Relaxed structures: Fm-3m Al(110) on R-3 CaSnF6(01-12)

11 cells of Al(110) on 4 of CaSnF6(01-12), with [3-3-4] along [01-1-1]; the film is strained by +2.1% and −3.0% in the plane and +1.0% along its normal. The learned potential PET-MAD placed the film on the substrate, for up to three pairs of terminations. DFT then relaxed up to 6 Å on each side of the interface, with the rest of the substrate held and the rest of the film rigid, and the same atoms of each slab alone.

The interface (Al99Ca20F120Sn20), relaxed in r2SCAN+rVV10:
259
Lattice="0 11.7771 0 -10.3526 -5.8886 0 0 0 46.08" pbc="T T F"
F -6.839 -0.038 6.96
F -1.663 -0.038 6.96
F -6.839 5.85 6.96
F -1.663 5.85 6.96
F -9.321 -5.193 8.142
F -8.59 -2.03 8.078
F -9.321 0.696 8.142
F -4.145 0.696 8.142
F -8.59 3.859 8.078
F -3.414 3.859 8.078
F -4.145 6.584 8.142
F -3.414 9.747 8.078
Sn -7.704 -0.332 8.648
Sn -2.528 -0.332 8.648
Sn -7.704 5.557 8.648
Sn -2.528 5.557 8.648
Ca -10.288 -3.312 8.765
Ca -10.288 2.577 8.765
Ca -5.112 2.577 8.765
Ca -5.112 8.466 8.765
F -6.169 -1.435 9.27
F -6.913 1.381 9.304
F -1.737 1.381 9.304
F -6.169 4.454 9.27
F -0.992 4.454 9.27
F -6.913 7.269 9.304
F -1.737 7.269 9.304
F -0.992 10.342 9.27
F -8.467 -0.614 10.459
F -3.291 -0.614 10.459
F -8.467 5.275 10.459
F -3.291 5.275 10.459
F -9.539 -3.588 10.816
F -9.539 2.3 10.816
F -4.363 2.3 10.816
F -4.363 8.189 10.816
F -6.762 -2.868 12.006
F -5.976 0.304 11.998
F -0.799 0.304 11.998
F -6.762 3.021 12.006
F -1.585 3.021 12.006
F -5.976 6.192 11.998
F -0.799 6.192 11.998
F -1.585 8.909 12.006
Ca -7.764 -0.937 12.591
Ca -2.588 -0.937 12.591
Sn -5.176 2.008 12.591
Sn 0 2.008 12.591
Ca -7.764 4.952 12.591
Ca -2.588 4.952 12.591
Sn -5.176 7.896 12.591
Sn 0 7.896 12.591
F -8.758 -4.89 13.181
F -9.552 -2.174 13.187
F -4.375 -2.174 13.187
F -8.758 0.998 13.181
F -3.581 0.998 13.181
F -9.552 3.715 13.187
F -4.375 3.715 13.187
F -3.581 6.887 13.181
F -5.97 1.703 14.377
F -0.794 1.703 14.377
F -5.97 7.591 14.377
F -0.794 7.591 14.377
F -6.971 -1.301 14.669
F -6.971 4.588 14.669
F -1.794 4.588 14.669
F -1.794 10.476 14.669
F -8.566 -3.313 15.859
F -9.36 -0.597 15.864
F -4.183 -0.597 15.864
F -8.566 2.576 15.859
F -3.389 2.576 15.859
F -9.36 5.292 15.864
F -4.183 5.292 15.864
F -3.389 8.464 15.859
Sn -7.764 -1.606 16.454
Ca -5.176 1.338 16.454
Ca 0 1.338 16.454
Sn -7.764 4.283 16.454
Sn -2.588 4.283 16.454
Ca -5.176 7.227 16.454
Ca 0 7.227 16.454
Sn -2.588 10.171 16.454
F -6.169 -2.615 17.044
F -6.963 0.101 17.049
F -1.787 0.101 17.049
F -6.169 3.273 17.044
F -0.993 3.273 17.044
F -6.963 5.99 17.049
F -1.787 5.99 17.049
F -0.993 9.162 17.044
F -8.558 -1.911 18.239
F -3.382 -1.911 18.239
F -8.558 3.978 18.239
F -3.382 3.978 18.239
F -9.559 -4.915 18.531
F -9.559 0.974 18.531
F -4.382 0.974 18.531
F -4.382 6.863 18.531
F -5.978 -1.038 19.721
F -6.771 1.678 19.727
F -1.595 1.678 19.727
F -5.978 4.851 19.721
F -0.801 4.851 19.721
F -6.771 7.567 19.727
F -1.595 7.567 19.727
F -0.801 10.739 19.721
Ca -7.764 -2.275 20.317
Sn -5.176 0.669 20.317
Sn 0 0.669 20.317
Ca -7.764 3.614 20.317
Ca -2.588 3.614 20.317
Sn -5.176 6.558 20.317
Sn 0 6.558 20.317
Ca -2.588 9.502 20.317
F -8.715 -0.298 20.835
F -9.544 -3.535 20.884
F -3.604 -0.358 20.938
F -9.581 2.408 20.862
F -4.359 2.363 20.908
F -8.772 5.532 20.9
F -3.601 5.529 20.903
F -4.321 8.226 20.915
F -0.767 0.342 22.117
F -5.924 0.44 22.119
F -0.645 6.169 22.137
F -5.946 6.303 22.125
F -6.705 -2.467 22.224
F -1.858 3.115 22.356
F -6.895 3.475 22.393
F -1.832 9.107 22.394
F -9.231 -2.208 23.232
F -8.574 1.426 23.3
F -4.101 4.142 23.743
F -3.48 7.1 23.67
F -3.463 1.286 23.839
F -9.252 3.995 23.833
F -8.424 6.907 23.771
Sn -7.506 -2.89 24.118
F -3.994 -2.045 24.13
Ca -9.824 -0.291 24.134
Sn -7.639 2.913 24.124
Ca -10.303 -5.849 24.181
Ca -5.263 -0.138 24.159
Sn -2.542 3.006 24.181
Ca -5.362 5.978 24.235
Sn -2.339 8.614 24.219
F -7.416 -0.6 24.456
F -0.733 7.538 24.534
F -6.018 1.921 24.602
F -1.522 4.616 24.671
F -1.026 1.902 24.8
F -1.486 10.258 24.895
F -6.829 4.485 24.983
F -9.205 -2.028 25.917
F -8.34 2.318 25.95
F -3.358 2.94 26.037
F -6.327 7.047 26.021
F -2.839 7.938 26.08
Al -9 -2.186 27.646
Al -6.875 7.281 27.687
Al -8.04 2.502 27.775
Al -4.289 -1.684 27.903
Al -6.11 0.366 27.861
Al -1.365 0.9 27.911
Al -3.268 3.041 27.858
Al -9.884 4.727 27.855
Al -0.52 5.829 27.927
Al -2.393 7.876 27.861
Al -5.077 5.131 27.998
Al -9.274 -4.606 29.037
Al -6.672 -2.084 29.103
Al -7.503 4.945 29.119
Al -8.474 0.117 29.153
Al -3.741 0.678 29.22
Al -5.661 2.762 29.171
Al -0.907 3.345 29.152
Al -4.689 7.618 29.243
Al -0.004 8.203 29.188
Al -1.9 10.284 29.187
Al -2.79 5.466 29.268
Al -9.852 4.718 30.643
Al -8.93 -2.282 30.669
Al -4.255 -1.74 30.686
Al -6.119 0.37 30.658
Al -1.352 0.939 30.672
Al -7.988 2.54 30.679
Al -3.271 3.055 30.714
Al -5.16 5.179 30.713
Al -0.445 5.77 30.685
Al -7.045 7.337 30.679
Al -2.34 7.904 30.724
Al -9.385 -4.693 32.086
Al -6.585 -2.012 32.087
Al -8.453 0.137 32.094
Al -3.746 0.651 32.092
Al -10.329 2.286 32.097
Al -5.63 2.782 32.099
Al -0.922 3.341 32.091
Al -7.516 4.933 32.09
Al -2.797 5.476 32.113
Al -4.688 7.618 32.104
Al -1.865 10.317 32.084
Al -8.922 -2.283 33.518
Al -4.216 -1.748 33.518
Al -6.098 0.394 33.518
Al -1.393 0.929 33.518
Al -7.981 2.535 33.518
Al -3.275 3.071 33.518
Al -9.863 4.676 33.518
Al -5.157 5.212 33.518
Al -0.452 5.747 33.518
Al -7.04 7.353 33.518
Al -2.334 7.888 33.518
Al -9.392 -4.695 34.961
Al -6.569 -2.019 34.961
Al -8.451 0.123 34.961
Al -3.745 0.658 34.961
Al -10.333 2.264 34.961
Al -5.628 2.799 34.961
Al -0.922 3.335 34.961
Al -7.51 4.941 34.961
Al -2.804 5.476 34.961
Al -4.687 7.617 34.961
Al -1.863 10.294 34.961
Al -8.918 -2.288 36.351
Al -4.212 -1.753 36.351
Al -6.094 0.388 36.351
Al -1.388 0.924 36.351
Al -7.976 2.53 36.351
Al -3.271 3.065 36.351
Al -9.859 4.671 36.351
Al -5.153 5.206 36.351
Al -0.447 5.742 36.351
Al -7.035 7.348 36.351
Al -2.33 7.883 36.351
Al -9.388 -4.699 37.82
Al -6.565 -2.023 37.82
Al -8.447 0.118 37.82
Al -3.741 0.654 37.82
Al -10.329 2.26 37.82
Al -5.623 2.795 37.82
Al -0.918 3.33 37.82
Al -7.506 4.936 37.82
Al -2.8 5.472 37.82
Al -4.682 7.613 37.82
Al -1.859 10.29 37.82
Al -8.914 -2.292 39.162
Al -4.208 -1.757 39.162
Al -6.09 0.385 39.162
Al -1.385 0.92 39.162
Al -7.973 2.526 39.162
Al -3.267 3.061 39.162
Al -9.855 4.667 39.162
Al -5.149 5.203 39.162
Al -0.444 5.738 39.162
Al -7.032 7.344 39.162
Al -2.326 7.879 39.162

The strained slab of Fm-3m Al(110) alone (Al99), relaxed in r2SCAN+rVV10:
99
Lattice="0 11.7771 0 -10.3526 -5.8886 0 0 0 25.6" pbc="T T F"
Al -8.891 -2.299 7.123
Al -4.186 -1.764 7.123
Al -6.068 0.377 7.123
Al -1.363 0.913 7.123
Al -7.95 2.519 7.123
Al -3.245 3.054 7.123
Al -9.833 4.66 7.123
Al -5.127 5.196 7.123
Al -0.421 5.731 7.124
Al -7.009 7.337 7.123
Al -2.304 7.872 7.124
Al -9.362 -4.708 8.482
Al -6.539 -2.031 8.483
Al -8.421 0.11 8.483
Al -3.715 0.645 8.483
Al -10.303 2.252 8.483
Al -5.598 2.787 8.483
Al -0.892 3.322 8.483
Al -7.48 4.928 8.482
Al -2.774 5.463 8.483
Al -4.656 7.605 8.483
Al -1.833 10.281 8.483
Al -8.892 -2.297 9.954
Al -4.186 -1.762 9.954
Al -6.069 0.38 9.954
Al -1.363 0.915 9.954
Al -7.951 2.521 9.954
Al -3.246 3.056 9.954
Al -9.833 4.662 9.954
Al -5.128 5.197 9.954
Al -0.422 5.733 9.954
Al -7.01 7.339 9.954
Al -2.304 7.874 9.954
Al -9.364 -4.705 11.372
Al -6.54 -2.028 11.373
Al -8.422 0.113 11.372
Al -3.717 0.649 11.372
Al -10.305 2.255 11.372
Al -5.599 2.79 11.372
Al -0.893 3.325 11.372
Al -7.481 4.931 11.372
Al -2.776 5.467 11.372
Al -4.658 7.608 11.373
Al -1.834 10.285 11.372
Al -8.894 -2.293 12.794
Al -4.188 -1.758 12.794
Al -6.071 0.383 12.794
Al -1.365 0.919 12.794
Al -7.953 2.525 12.794
Al -3.247 3.06 12.794
Al -9.835 4.666 12.794
Al -5.13 5.201 12.794
Al -0.424 5.737 12.794
Al -7.012 7.343 12.794
Al -2.306 7.878 12.794
Al -9.365 -4.706 14.237
Al -6.541 -2.029 14.237
Al -8.423 0.112 14.237
Al -3.718 0.648 14.237
Al -10.306 2.254 14.237
Al -5.6 2.789 14.237
Al -0.894 3.324 14.237
Al -7.482 4.93 14.237
Al -2.777 5.466 14.237
Al -4.659 7.607 14.237
Al -1.835 10.284 14.237
Al -8.89 -2.299 15.627
Al -4.184 -1.763 15.627
Al -6.067 0.378 15.627
Al -1.361 0.913 15.627
Al -7.949 2.519 15.627
Al -3.243 3.054 15.627
Al -9.831 4.66 15.627
Al -5.125 5.196 15.627
Al -0.42 5.731 15.627
Al -7.008 7.337 15.627
Al -2.302 7.873 15.627
Al -9.36 -4.71 17.096
Al -6.537 -2.033 17.096
Al -8.419 0.108 17.096
Al -3.714 0.643 17.096
Al -10.302 2.249 17.096
Al -5.596 2.785 17.096
Al -0.89 3.32 17.096
Al -7.478 4.926 17.096
Al -2.772 5.461 17.096
Al -4.655 7.603 17.096
Al -1.831 10.279 17.096
Al -8.886 -2.302 18.438
Al -4.181 -1.767 18.438
Al -6.063 0.374 18.438
Al -1.357 0.91 18.438
Al -7.945 2.516 18.438
Al -3.239 3.051 18.438
Al -9.827 4.657 18.438
Al -5.122 5.192 18.438
Al -0.416 5.728 18.438
Al -7.004 7.334 18.438
Al -2.298 7.869 18.438
